Relaxed crystal structures

Sr4N2Cl5 (Immm), relaxed in r2SCAN+rVV10:
{"group": "Immm", "cell": {"a": 4.12, "b": 7.593, "c": 17.12}, "sites": [["Sr", "4g", 0, 0.2858, 0], ["Sr", "4i", 0, 0, 0.3166], ["N", "4i", 0, 0, 0.4608], ["Cl", "2b", 0, 0.5, 0.5], ["Cl", "8l", 0, 0.231, 0.1684]]}

SrZn2N2 (P-3m1), relaxed in r2SCAN+rVV10:
{"group": "P-3m1", "cell": {"a": 3.514, "c": 6.205}, "sites": [["Sr", "1a", 0, 0, 0], ["Zn", "2d", "1/3", "2/3", 0.6288], ["N", "2d", "1/3", "2/3", 0.2764]]}

SrBe2N2 (I4/mcm), relaxed in r2SCAN+rVV10:
{"group": "I4/mcm", "cell": {"a": 5.593, "c": 7.506}, "sites": [["Sr", "4a", 0, 0, 0.25], ["Be", "8h", 0.3732, 0.8732, 0], ["N", "8h", 0.168, 0.668, 0]]}

SrBe2N2 (P-3m1), relaxed in r2SCAN+rVV10:
{"group": "P-3m1", "cell": {"a": 3.167, "c": 5.833}, "sites": [["Sr", "1a", 0, 0, 0], ["Be", "2d", "1/3", "2/3", 0.6035], ["N", "2d", "1/3", "2/3", 0.3104]]}

SrZrN2 (R-3m), relaxed in r2SCAN+rVV10:
{"group": "R-3m", "cell": {"a": 3.364, "c": 17.709}, "sites": [["Sr", "3a", 0, 0, 0], ["Zr", "3b", 0, 0, 0.5], ["N", "6c", 0, 0, 0.2336]]}

Sr2Zn2SnN4 (R-3m), relaxed in r2SCAN+rVV10:
{"group": "R-3m", "cell": {"a": 3.449, "c": 35.968}, "sites": [["Sn", "3a", 0, 0, 0], ["Sr", "6c", 0, 0, 0.4127], ["Zn", "6c", 0, 0, 0.1894], ["N", "6c", 0, 0, 0.3009], ["N", "6c", 0, 0, 0.1275]]}

Sr4Zn2Sn3N8 (P-3m1), relaxed in r2SCAN+rVV10:
{"group": "P-3m1", "cell": {"a": 3.417, "c": 23.536}, "sites": [["Sn", "1a", 0, 0, 0], ["Sn", "2d", "1/3", "2/3", 0.2438], ["Sr", "2d", "1/3", "2/3", 0.8781], ["Sr", "2c", 0, 0, 0.3657], ["Zn", "2d", "1/3", "2/3", 0.5351], ["N", "2d", "1/3", "2/3", 0.0498], ["N", "2c", 0, 0, 0.1941], ["N", "2d", "1/3", "2/3", 0.7064], ["N", "2d", "1/3", "2/3", 0.4396]]}

Sr4Zn2Sn3N8 (P-3m1), relaxed in r2SCAN:
{"group": "P-3m1", "cell": {"a": 3.427, "c": 23.613}, "sites": [["Sn", "1a", 0, 0, 0], ["Sn", "2d", "1/3", "2/3", 0.2438], ["Sr", "2d", "1/3", "2/3", 0.8781], ["Sr", "2c", 0, 0, 0.3656], ["Zn", "2d", "1/3", "2/3", 0.5352], ["N", "2d", "1/3", "2/3", 0.0497], ["N", "2c", 0, 0, 0.1941], ["N", "2d", "1/3", "2/3", 0.7065], ["N", "2d", "1/3", "2/3", 0.4397]]}

Sr3Zn2Sn2N6 (R-3m), relaxed in r2SCAN+rVV10:
{"group": "R-3m", "cell": {"a": 3.428, "c": 53.293}, "sites": [["Sr", "3a", 0, 0, 0], ["Sr", "6c", 0, 0, 0.4408], ["Sn", "6c", 0, 0, 0.2796], ["Zn", "6c", 0, 0, 0.1512], ["N", "6c", 0, 0, 0.3651], ["N", "6c", 0, 0, 0.0757], ["N", "6c", 0, 0, 0.1933]]}
